Relaxed point defects in TaCu5Ba4Nd2O14 (P4/mbm)

Each is one defect in a periodic cell, named by the atoms that it adds and removes. Nearby atoms may have rearranged, and its site needn't be the most stable one. Unless it was free, the lattice is the bulk crystal's, which may come from another functional.

One interstitial O atom (Ba16Cu20Nd8O57Ta4), relaxed in r2SCAN with the lattice free:
105
Lattice="-5.5316 -5.5316 0 -11.0795 0.0163 0 27.6988 -0.0407 -24.0144" pbc="T T T"
O 11.098 -5.553 -22.052
O 16.635 -5.557 -22.052
O 13.865 -2.787 -22.052
O 19.4 -2.792 -22.052
Ba 13.867 -5.555 -21.613
Ba 19.406 -5.563 -21.621
Ba 16.633 -2.789 -21.613
Ba 22.173 -2.797 -21.619
Cu 11.098 -5.552 -19.626
Cu 16.636 -5.558 -19.624
Cu 13.864 -2.786 -19.624
Cu 19.401 -2.792 -19.626
O 9.707 -4.167 -19.473
O 12.478 -4.166 -19.457
O 18.015 -4.172 -19.457
O 12.479 -1.395 -19.475
O 15.25 -1.407 -19.457
O 18.019 -1.403 -19.455
O 20.787 -1.412 -19.457
O 15.247 -4.175 -19.449
Nd 13.866 -5.556 -17.92
Nd 8.328 -5.546 -17.943
Nd 11.092 -2.782 -17.943
Nd 16.634 -2.788 -17.92
O 4.172 -4.155 -16.368
O 6.941 -4.163 -16.401
O 9.711 -4.163 -16.411
O 12.481 -4.168 -16.4
O 6.935 -1.391 -16.405
O 9.706 -1.393 -16.4
O 12.475 -1.4 -16.429
O 15.243 -1.401 -16.401
Cu 5.561 -5.546 -16.219
Cu 8.318 -2.772 -16.215
Cu 13.859 -2.782 -16.219
Cu 16.634 -0.025 -16.215
Ba 8.344 -5.53 -14.297
Ba 11.076 -2.798 -14.297
Ba 2.811 -5.515 -14.219
Ba 5.529 -2.797 -14.219
O 8.305 -2.758 -13.804
O 2.675 -2.661 -13.805
O 11.197 -0.119 -13.805
O 5.568 -0.022 -13.804
Cu 5.496 -5.482 -12.012
O 4.17 -4.156 -12.012
Cu 2.844 -2.83 -12.012
Cu 8.318 -2.772 -12.012
Cu 5.554 -0.008 -12.012
O 8.305 -2.758 -10.22
O 2.675 -2.661 -10.219
O 11.197 -0.119 -10.219
O 5.568 -0.022 -10.22
Ba 2.811 -5.515 -9.805
Ba 5.529 -2.797 -9.805
Ba -2.736 -5.514 -9.727
Ba -0.003 -2.782 -9.727
Cu -5.519 -5.53 -7.805
Cu -2.762 -2.755 -7.81
Cu 2.78 -2.765 -7.805
Cu 5.554 -0.008 -7.81
O 4.172 -4.155 -7.656
O 1.402 -4.151 -7.624
O -4.138 -4.147 -7.624
O -1.368 -4.146 -7.614
O -1.373 -1.376 -7.624
O 1.395 -1.383 -7.596
O 4.163 -1.385 -7.624
O 6.935 -1.391 -7.619
Nd -8.293 -5.524 -6.105
Nd -2.752 -5.53 -6.081
Nd -5.525 -2.756 -6.105
Nd 0.013 -2.766 -6.082
O -1.373 -4.151 -4.552
O -9.681 -4.134 -4.567
O -6.912 -4.143 -4.576
O -4.144 -4.139 -4.568
O -6.909 -1.374 -4.568
O -4.14 -1.371 -4.569
O -1.372 -1.38 -4.567
O 1.399 -1.379 -4.55
Cu -11.061 -5.52 -4.398
Cu -5.524 -5.525 -4.4
Cu -8.295 -2.754 -4.4
Cu -2.758 -2.759 -4.398
Ba -13.832 -5.515 -2.404
Ba -8.292 -5.522 -2.411
Ba -5.526 -2.757 -2.412
Ba 0.014 -2.765 -2.405
O -11.061 -5.521 -1.972
O -5.525 -5.524 -1.972
O -8.294 -2.755 -1.972
O -2.759 -2.759 -1.972
Ta -11.062 -5.518 -0.005
Ta -5.522 -5.526 -0.005
O -14.962 -4.384 -0.005
O -9.422 -4.393 -0.006
O -12.194 -3.877 -0.008
O -6.654 -3.885 -0.002
Ta -8.296 -2.752 -0.005
Ta -2.756 -2.761 -0.005
O -9.938 -1.62 -0.008
O -4.398 -1.629 -0.002
O -7.17 -1.113 -0.005
O -1.631 -1.121 -0.006
